Relaxed structures: I-42d CuBSe2(101) on Pmc21 AlGaN2(100) [wurtzite (11-20)]

2 cells of CuBSe2(101) on 2 of AlGaN2(100), with [010] along [001]; the film is strained by −1.1% and −3.5% in the plane and +2.1% along its normal. The learned potential PET-MAD placed the film on the substrate, for up to three pairs of terminations. DFT then relaxed up to 6 Å on each side of the interface, with the rest of the substrate held and the rest of the film rigid, and the same atoms of each slab alone.

The interface (24 Al, 16 B, 16 Cu, 24 Ga, 48 N and 32 Se atoms), relaxed in r2SCAN+rVV10:
160
Lattice="5.0877 0 0 0 10.8702 0 0 0 50.4" pbc="T T F"
N 0.616 0.947 6.961
N 3.158 4.485 6.961
N 0.616 6.382 6.961
N 3.158 9.92 6.961
Ga 2.424 0.736 7.141
Ga 4.968 4.695 7.141
Ga 2.424 6.171 7.141
Ga 4.968 10.13 7.141
Al 0.004 1.836 8.469
N 3.204 1.845 8.494
N 0.656 3.588 8.495
Al 2.545 3.597 8.468
Al 0.004 7.271 8.469
N 3.204 7.28 8.494
N 0.656 9.024 8.495
Al 2.545 9.032 8.468
Ga 2.541 0.906 10.094
N 0.579 0.953 10.071
N 3.122 4.481 10.07
Ga 5.083 4.528 10.095
Ga 2.541 6.341 10.094
N 0.579 6.388 10.071
N 3.122 9.916 10.07
Ga 5.083 9.963 10.095
Al 5.086 1.818 11.645
N 3.194 1.85 11.644
N 0.649 3.585 11.644
Al 2.541 3.617 11.645
N 3.194 7.285 11.644
Al 5.086 7.253 11.645
N 0.649 9.02 11.644
Al 2.541 9.052 11.645
N 0.58 0.944 13.213
Ga 2.542 0.915 13.213
N 3.124 4.491 13.213
Ga 5.086 4.52 13.213
N 0.58 6.379 13.213
Ga 2.542 6.35 13.213
N 3.124 9.926 13.213
Ga 5.086 9.955 13.213
Al 0 1.816 14.784
N 3.199 1.854 14.784
N 0.655 3.581 14.784
Al 2.544 3.619 14.784
Al 0 7.251 14.784
N 3.199 7.289 14.784
N 0.655 9.017 14.784
Al 2.544 9.054 14.784
N 0.58 0.944 16.355
Ga 2.542 0.915 16.355
N 3.124 4.491 16.355
Ga 5.086 4.52 16.355
N 0.58 6.379 16.355
Ga 2.542 6.35 16.355
N 3.124 9.926 16.355
Ga 5.086 9.955 16.355
Al 0 1.816 17.925
N 3.199 1.854 17.925
N 0.655 3.581 17.925
Al 2.544 3.619 17.925
Al 0 7.251 17.925
N 3.199 7.289 17.925
N 0.655 9.017 17.925
Al 2.544 9.054 17.925
N 0.576 0.943 19.504
Ga 2.536 0.922 19.504
N 3.122 4.496 19.498
Ga 5.081 4.517 19.494
N 0.596 6.371 19.482
Ga 2.554 6.352 19.503
N 3.139 9.938 19.478
Ga 0.007 9.958 19.489
Al 0.046 7.249 21.049
N 0.69 9.025 21.046
Al 2.58 9.066 21.041
Al 5.054 1.812 21.075
N 3.164 1.854 21.082
N 0.624 3.57 21.053
Al 2.511 3.619 21.062
N 3.238 7.292 21.075
N 3.08 4.477 22.646
Ga 5.036 4.48 22.639
N 0.674 6.296 22.574
Ga 0.067 9.977 22.633
N 3.21 10.005 22.578
N 0.529 0.964 22.683
Ga 2.485 0.96 22.692
Ga 2.63 6.332 22.671
Al 0.165 7.271 24.029
N 0.906 8.914 24.006
Al 2.709 8.953 23.98
Al 4.873 1.859 24.205
N 0.483 3.564 24.217
Al 2.338 3.628 24.192
N 3.467 7.335 24.151
N 3.018 1.911 24.269
Cu 4.438 4.391 25.625
Cu 2.051 1.23 25.852
Cu 1.278 9.306 25.863
Se 2.335 5.381 26.093
Se 4.948 0.21 26.151
Cu 4.017 7.082 26.223
Se 2.812 8.958 27.523
Se 0.225 3.415 27.617
B 1.46 5.005 27.916
B 4.012 10.684 27.938
Se 0.346 6.793 28.245
Se 2.808 1.413 28.348
B 1.399 8.448 28.989
B 3.921 3.027 29.05
Se 0.16 10.036 29.429
Se 2.715 4.626 29.463
Cu 4.067 6.415 30.139
Cu 1.453 0.953 30.202
Se 4.955 2.576 30.802
Se 2.416 8.004 30.761
Cu 1.401 4.283 31.337
Cu 3.945 9.718 31.337
Se 2.64 0.606 32.188
Se 0.096 6.041 32.188
B 3.918 2.177 32.543
B 1.374 7.612 32.543
Se 2.849 3.841 33.138
Se 0.305 9.276 33.138
B 1.374 0.067 33.736
B 3.918 5.502 33.736
Se 0.098 1.64 34.086
Se 2.642 7.075 34.086
Cu 1.396 3.401 34.938
Cu 3.94 8.836 34.938
Se 4.957 5.093 35.501
Se 2.413 10.528 35.501
Cu 3.945 1.35 36.062
Cu 1.401 6.785 36.062
Se 2.64 3.109 36.913
Se 0.096 8.544 36.913
B 3.918 4.679 37.268
B 1.374 10.114 37.268
Se 0.305 0.908 37.863
Se 2.849 6.343 37.863
B 1.376 2.582 38.454
B 3.92 8.017 38.454
Se 0.1 4.149 38.807
Se 2.644 9.584 38.807
Cu 3.907 0.499 39.656
Cu 1.363 5.934 39.656
Se 2.404 2.218 40.217
Se 4.947 7.653 40.217
Cu 4.016 3.819 40.819
Cu 1.473 9.254 40.819
Se 0.163 0.183 41.565
Se 2.707 5.619 41.565
B 1.362 1.867 41.997
B 3.906 7.302 41.997
B 1.084 5.236 42.582
B 3.628 10.671 42.582
Se 0.271 3.443 42.748
Se 2.815 8.878 42.748
Se 2.667 1.279 43.459
Se 0.123 6.714 43.459

The strained slab of I-42d CuBSe2(101) alone (16 B, 16 Cu and 32 Se atoms), relaxed in r2SCAN+rVV10:
64
Lattice="5.0877 0 0 0 10.8702 0 0 0 30.72" pbc="T T F"
Se 4.527 0.16 6.559
Se 1.983 5.595 6.559
Cu 3.826 4.412 6.804
Cu 1.283 9.847 6.804
Cu 1.184 1.419 7.541
Cu 3.728 6.854 7.541
Se 0.188 3.466 8.207
Se 2.732 8.901 8.208
B 1.451 5.1 8.501
B 3.995 10.535 8.501
Se 2.875 1.301 9.144
Se 0.33 6.736 9.144
B 3.934 2.979 9.732
B 1.39 8.414 9.732
Se 2.68 4.557 10.076
Se 0.136 9.992 10.076
Cu 1.417 0.89 10.936
Cu 3.961 6.325 10.936
Se 4.987 2.588 11.491
Se 2.443 8.023 11.491
Cu 1.429 4.294 12.045
Cu 3.973 9.729 12.045
Se 2.669 0.618 12.896
Se 0.125 6.053 12.896
B 3.947 2.188 13.251
B 1.403 7.624 13.251
Se 2.877 3.852 13.846
Se 0.334 9.287 13.846
B 1.402 0.078 14.444
B 3.946 5.513 14.444
Se 0.127 1.651 14.794
Se 2.671 7.087 14.794
Cu 1.425 3.413 15.646
Cu 3.969 8.848 15.646
Se 4.986 5.104 16.209
Se 2.442 10.539 16.209
Cu 3.973 1.361 16.77
Cu 1.429 6.797 16.77
Se 2.669 3.12 17.621
Se 0.125 8.555 17.621
B 3.947 4.691 17.976
B 1.403 10.126 17.976
Se 0.334 0.919 18.571
Se 2.877 6.354 18.571
B 1.404 2.593 19.162
B 3.948 8.028 19.162
Se 0.129 4.161 19.515
Se 2.673 9.596 19.515
Cu 3.935 0.51 20.364
Cu 1.391 5.945 20.364
Se 2.432 2.23 20.925
Se 4.976 7.665 20.925
Cu 4.045 3.83 21.527
Cu 1.501 9.265 21.527
Se 0.192 0.195 22.273
Se 2.735 5.63 22.273
B 1.391 1.878 22.705
B 3.935 7.313 22.705
B 1.113 5.247 23.29
B 3.657 10.682 23.29
Se 0.299 3.454 23.456
Se 2.843 8.89 23.456
Se 2.696 1.29 24.167
Se 0.152 6.726 24.167

The interface (24 Al, 16 B, 16 Cu, 24 Ga, 48 N and 32 Se atoms), relaxed in r2SCAN+rVV10:
160
Lattice="5.0877 0 0 0 10.8702 0 0 0 50.4" pbc="T T F"
N 3.234 1.844 6.892
N 0.689 3.591 6.892
N 3.234 7.279 6.892
N 0.689 9.027 6.892
Al 4.994 1.993 7.104
Al 2.449 3.441 7.107
Al 4.994 7.428 7.104
Al 2.449 8.876 7.107
Ga 2.554 0.9 8.408
Ga 0.01 4.534 8.41
Ga 2.554 6.335 8.408
Ga 0.01 9.969 8.41
N 0.597 0.937 8.46
N 3.14 4.497 8.462
N 0.597 6.372 8.46
N 3.14 9.932 8.462
N 3.195 1.842 10.026
N 0.65 3.593 10.026
N 3.195 7.277 10.026
N 0.65 9.028 10.026
Al 0.003 1.819 10.051
Al 2.546 3.615 10.052
Al 0.003 7.254 10.051
Al 2.546 9.05 10.052
N 0.588 0.94 11.604
Ga 2.547 0.913 11.6
Ga 0.003 4.521 11.6
N 3.132 4.494 11.604
Ga 2.547 6.348 11.6
N 0.588 6.375 11.604
N 3.132 9.929 11.604
Ga 0.003 9.956 11.6
Al 0 1.816 13.169
N 3.199 1.854 13.169
N 0.655 3.581 13.169
Al 2.544 3.619 13.169
Al 0 7.251 13.169
N 3.199 7.289 13.169
N 0.655 9.017 13.169
Al 2.544 9.054 13.169
N 0.58 0.944 14.74
Ga 2.542 0.915 14.74
N 3.124 4.491 14.74
Ga 5.086 4.52 14.74
N 0.58 6.379 14.74
Ga 2.542 6.35 14.74
N 3.124 9.926 14.74
Ga 5.086 9.955 14.74
Al 0 1.816 16.31
N 3.199 1.854 16.31
N 0.655 3.581 16.31
Al 2.544 3.619 16.31
Al 0 7.251 16.31
N 3.199 7.289 16.31
N 0.655 9.017 16.31
Al 2.544 9.054 16.31
N 0.58 0.944 17.881
Ga 2.542 0.915 17.881
N 3.124 4.491 17.881
Ga 5.086 4.52 17.881
N 0.58 6.379 17.881
Ga 2.542 6.35 17.881
N 3.124 9.926 17.881
Ga 5.086 9.955 17.881
N 0.654 3.578 19.444
Al 2.543 3.611 19.432
N 3.201 7.297 19.444
N 3.191 1.843 19.454
Al 5.082 1.808 19.455
Al 0.004 7.257 19.456
N 0.647 9.024 19.468
Al 2.54 9.062 19.466
N 0.568 0.922 21.016
Ga 2.522 0.899 21.021
Ga 0.011 4.528 21.006
N 3.145 4.51 20.96
N 0.598 6.392 21.033
Ga 2.559 6.365 21.005
N 3.106 9.92 21.048
Ga 5.065 9.944 21.052
N 0.718 3.521 22.538
Al 2.593 3.594 22.523
N 3.189 1.837 22.577
Al 5.07 1.79 22.596
Al 0.031 7.269 22.633
N 3.237 7.365 22.583
N 0.626 9.04 22.672
Al 2.509 9.108 22.67
N 3.313 4.534 23.914
Ga 2.607 6.206 23.927
Ga 0.048 4.508 24.015
N 0.723 6.262 24.068
N 0.525 0.956 24.17
Ga 2.441 0.99 24.175
N 3.052 10.042 24.189
Ga 4.958 10.024 24.194
Cu 4.533 1.802 25.597
Cu 1.333 6.675 25.862
Se 2.56 2.943 26.131
Cu 2.589 9.81 26.066
Se 0.374 8.744 26.292
Cu 4.241 4.5 26.69
Se 3.058 6.498 27.462
Se 0.523 0.977 27.627
B 4.335 8.208 27.898
B 1.793 2.511 27.978
Se 0.717 4.281 28.419
Se 3.152 9.805 28.417
B 1.742 5.972 29.028
B 4.28 0.542 29.101
Se 0.451 7.529 29.434
Se 3.047 2.115 29.515
Cu 4.353 3.919 30.23
Cu 1.762 9.298 30.244
Se 2.761 5.556 30.81
Se 0.221 0.095 30.853
Cu 1.741 1.815 31.389
Cu 4.285 7.25 31.389
Se 0.436 3.573 32.24
Se 2.98 9.008 32.24
B 1.714 5.144 32.594
B 4.258 10.579 32.594
Se 3.189 1.373 33.19
Se 0.645 6.808 33.19
B 4.258 3.033 33.787
B 1.714 8.469 33.787
Se 2.982 4.607 34.137
Se 0.438 10.042 34.137
Cu 1.736 0.933 34.989
Cu 4.28 6.368 34.989
Se 0.209 2.625 35.552
Se 2.753 8.06 35.552
Cu 1.741 4.317 36.113
Cu 4.285 9.752 36.113
Se 2.98 0.64 36.964
Se 0.436 6.075 36.964
B 4.258 2.211 37.319
B 1.714 7.646 37.319
Se 3.189 3.875 37.914
Se 0.645 9.31 37.914
B 1.716 0.113 38.505
B 4.26 5.548 38.505
Se 0.44 1.681 38.858
Se 2.984 7.116 38.858
Cu 1.703 3.466 39.708
Cu 4.247 8.901 39.708
Se 0.2 5.185 40.269
Se 2.743 10.62 40.269
Cu 4.356 1.35 40.87
Cu 1.812 6.785 40.87
Se 3.047 3.15 41.616
Se 0.503 8.585 41.616
B 4.246 4.834 42.048
B 1.702 10.269 42.048
B 1.424 2.768 42.633
B 3.968 8.203 42.633
Se 0.611 0.975 42.8
Se 3.155 6.41 42.8
Se 0.463 4.246 43.51
Se 3.007 9.681 43.51

The interface (24 Al, 16 B, 16 Cu, 24 Ga, 48 N and 32 Se atoms), relaxed in r2SCAN+rVV10:
160
Lattice="5.0877 0 0 0 10.8702 0 0 0 50.4" pbc="T T F"
N 3.234 1.844 6.886
N 0.689 3.591 6.886
N 3.234 7.279 6.886
N 0.689 9.027 6.886
Al 4.994 1.993 7.098
Al 2.449 3.441 7.101
Al 4.994 7.428 7.098
Al 2.449 8.876 7.101
Ga 2.554 0.9 8.402
Ga 0.01 4.534 8.403
Ga 2.554 6.335 8.402
Ga 0.01 9.969 8.403
N 0.597 0.937 8.454
N 3.14 4.497 8.456
N 0.597 6.372 8.454
N 3.14 9.932 8.456
Al 0.003 1.819 10.045
N 3.195 1.842 10.02
N 0.65 3.593 10.02
Al 2.546 3.615 10.045
Al 0.003 7.254 10.045
N 3.195 7.277 10.02
N 0.65 9.028 10.02
Al 2.546 9.05 10.045
N 0.588 0.94 11.598
Ga 2.547 0.913 11.594
Ga 0.003 4.521 11.594
N 3.132 4.494 11.598
Ga 2.547 6.348 11.594
N 0.588 6.375 11.598
N 3.132 9.929 11.598
Ga 0.003 9.956 11.594
Al 0 1.816 13.163
N 3.199 1.854 13.163
N 0.655 3.581 13.163
Al 2.544 3.619 13.163
Al 0 7.251 13.163
N 3.199 7.289 13.163
N 0.655 9.017 13.163
Al 2.544 9.054 13.163
N 0.58 0.944 14.733
Ga 2.542 0.915 14.733
N 3.124 4.491 14.733
Ga 5.086 4.52 14.733
N 0.58 6.379 14.733
Ga 2.542 6.35 14.733
N 3.124 9.926 14.733
Ga 5.086 9.955 14.733
Al 0 1.816 16.304
N 3.199 1.854 16.304
N 0.655 3.581 16.304
Al 2.544 3.619 16.304
Al 0 7.251 16.304
N 3.199 7.289 16.304
N 0.655 9.017 16.304
Al 2.544 9.054 16.304
N 0.58 0.944 17.875
Ga 2.542 0.915 17.875
N 3.124 4.491 17.875
Ga 5.086 4.52 17.875
N 0.58 6.379 17.875
Ga 2.542 6.35 17.875
N 3.124 9.926 17.875
Ga 5.086 9.955 17.875
Al 5.085 1.827 19.438
Al 5.078 7.243 19.426
N 3.189 7.282 19.445
N 0.655 9.011 19.427
Al 2.544 9.052 19.431
N 3.193 1.854 19.463
N 0.649 3.591 19.461
Al 2.544 3.621 19.483
N 0.577 6.341 20.938
N 0.582 0.957 20.988
Ga 2.519 6.312 21.003
Ga 0.008 9.975 20.961
N 3.139 9.951 20.985
Ga 2.54 0.948 21.063
Ga 0 4.501 21.062
N 3.116 4.463 21.11
Al 0.002 7.174 22.529
N 3.215 7.244 22.544
N 0.69 8.925 22.489
Al 2.563 8.976 22.476
Al 0.026 1.814 22.606
N 3.226 1.901 22.674
N 0.634 3.581 22.672
Al 2.518 3.647 22.741
N 0.723 0.805 23.948
N 0.64 6.279 23.944
Ga 0.072 10.011 23.882
N 3.211 9.883 23.964
Ga 2.555 0.893 24.189
Ga 5.048 4.588 24.244
Ga 2.467 6.465 24.165
N 3.092 4.562 24.485
B 3.31 9.604 25.37
Se 0.98 2.973 25.91
B 2.514 4.371 25.869
Se 3.655 7.758 25.955
Se 3.53 0.371 26.428
Se 1.354 5.916 26.922
B 2.334 7.544 27.596
Se 3.447 3.619 27.676
Se 1.086 9.094 27.677
B 0.199 3.1 27.773
Cu 2.396 10.83 28.522
Cu 4.929 5.171 28.581
Se 0.921 1.767 29.128
Se 3.561 7.116 29.222
Cu 5.021 8.929 29.7
Cu 2.433 3.465 29.797
Se 3.69 10.691 30.52
Se 1.155 5.239 30.602
B 4.98 1.389 30.922
B 2.464 6.806 30.932
Se 3.92 3.039 31.523
Se 1.376 8.474 31.523
B 4.988 4.7 32.121
B 2.444 10.135 32.121
Se 1.169 0.839 32.471
Se 3.713 6.274 32.471
Cu 2.467 2.6 33.323
Cu 5.011 8.035 33.323
Se 0.94 4.292 33.886
Se 3.484 9.727 33.886
Cu 5.015 0.549 34.447
Cu 2.471 5.984 34.447
Se 3.711 2.307 35.298
Se 1.167 7.742 35.298
B 4.989 3.878 35.653
B 2.445 9.313 35.653
Se 1.376 0.107 36.248
Se 3.92 5.542 36.248
B 2.444 1.768 36.846
B 4.988 7.203 36.846
Se 1.169 3.341 37.196
Se 3.713 8.776 37.196
Cu 2.467 5.102 38.048
Cu 5.011 10.537 38.048
Se 3.487 1.38 38.603
Se 0.943 6.815 38.603
Cu 4.992 3.092 39.144
Cu 2.448 8.527 39.144
Se 3.724 4.86 40.027
Se 1.18 10.295 40.027
B 2.44 1.004 40.365
B 4.984 6.439 40.365
Se 1.369 2.685 40.933
Se 3.912 8.12 40.933
B 2.48 4.315 41.604
B 5.024 9.75 41.604
Se 3.772 0.528 41.893
Se 1.228 5.963 41.893
Cu 4.763 2.57 42.54
Cu 2.219 8.005 42.54
Cu 4.886 4.989 43.3
Cu 2.342 10.425 43.3
Se 3.03 3.815 43.539
Se 0.486 9.25 43.539

The strained slab of I-42d CuBSe2(101) alone (16 B, 16 Cu and 32 Se atoms), relaxed in r2SCAN+rVV10:
64
Lattice="5.0877 0 0 0 10.8702 0 0 0 30.72" pbc="T T F"
Se 1.156 2.766 6.565
Se 3.699 8.201 6.565
Se 3.875 0.584 7.257
Se 1.331 6.019 7.257
B 2.134 4.218 7.469
B 4.678 9.654 7.469
B 4.957 2.151 8.026
B 2.413 7.585 8.027
Se 3.76 3.825 8.468
Se 1.216 9.26 8.468
Cu 2.531 0.178 9.176
Cu 5.074 5.613 9.176
Se 0.914 1.79 9.794
Se 3.458 7.226 9.794
Cu 2.42 3.505 10.358
Cu 4.964 8.941 10.358
Se 1.153 5.294 11.202
Se 3.697 10.73 11.202
B 4.981 1.417 11.559
B 2.437 6.853 11.559
Se 3.905 3.09 12.15
Se 1.361 8.525 12.15
B 4.973 4.75 12.748
B 2.429 10.186 12.748
Se 1.154 0.889 13.098
Se 3.698 6.324 13.098
Cu 2.452 2.65 13.95
Cu 4.996 8.085 13.95
Se 0.925 4.342 14.513
Se 3.469 9.777 14.513
Cu 5 0.599 15.074
Cu 2.457 6.034 15.074
Se 3.696 2.358 15.925
Se 1.152 7.793 15.925
B 4.974 3.928 16.28
B 2.43 9.363 16.28
Se 1.361 0.157 16.875
Se 3.905 5.592 16.875
B 2.429 1.818 17.473
B 4.973 7.253 17.473
Se 1.154 3.391 17.823
Se 3.698 8.826 17.823
Cu 2.452 5.152 18.675
Cu 4.996 10.588 18.675
Se 3.472 1.43 19.231
Se 0.928 6.865 19.231
Cu 4.977 3.142 19.771
Cu 2.433 8.577 19.771
Se 3.709 4.91 20.655
Se 1.165 10.345 20.655
B 2.425 1.054 20.992
B 4.969 6.489 20.992
Se 1.354 2.736 21.561
Se 3.897 8.171 21.561
B 2.466 4.365 22.231
B 5.009 9.8 22.231
Se 3.757 0.578 22.52
Se 1.213 6.013 22.52
Cu 4.748 2.62 23.167
Cu 2.204 8.055 23.167
Cu 4.871 5.04 23.927
Cu 2.327 10.475 23.927
Se 3.015 3.866 24.166
Se 0.471 9.301 24.166
